Computed properties of IrAl2 (Cmcm)

The starting structure is a guess, made by putting other elements into another crystal's structure, and relaxing or resizing it with learned potentials.

How was it computed?
VASP relaxed the cell in r2SCAN, with PBE PAW potentials (Al, Ir), a 450 eV cutoff, Gaussian smearing of 0.1 eV. A copy was also relaxed with PBEsol (GPAW) and the machine-learned potential MACE-MPA-0.

Computing times, on virtual CPUs of a shared Intel Xeon server
Method | k-points | One run
r2SCAN (VASP) | 8×8×3 | not given
PBEsol (GPAW) | 8×8×3 | 3 min on 8 CPUs
MACE-MPA-0 | n/a | under 1 s on 1 CPU
One run is the wall time to compute the 18-atom cell from scratch, at fixed geometry with those k-points, plus any analysis of its bands, orbitals and charges, which differs between methods.

The density of states is a broadened average over interpolated bands, and can be 20% or more from the value at the Fermi level itself.

Where are the atoms?
{"space_group": "Cmcm (No. 63)", "abc_angstrom": [3.927, 12.95, 10.679], "angles": [90, 90, 90], "sites": [["Al", "4c", 0, 0.2385, 0.25], ["Al", "4c", 0, 0.0431, 0.25], ["Al", "8f", 0, 0.1793, 0.5147], ["Al", "8f", 0, 0.4411, 0.1073], ["Ir", "4c", 0, 0.1453, 0.75], ["Ir", "8f", 0, 0.6409, 0.121]]}

What is known of its stability?
At 0 K, MACE-MPA-0 finds no imaginary vibration in a supercell of 72 atoms.

What does the calculation predict?
Property | r2SCAN | PBEsol | MACE-MPA-0
Formation energy (eV/atom) | −0.904 | −0.773 | −0.773
Volume per atom (Å³) | 15.08 | 15.08 | 15.27
Bulk modulus (GPa) | n/a | n/a | 171
Density of states within 0.4 eV of E_F (states/eV per atom) | 0.20 | 0.22 | n/a

It has no band gap in r2SCAN, and the states at the Fermi level are mainly Ir d and Ir p.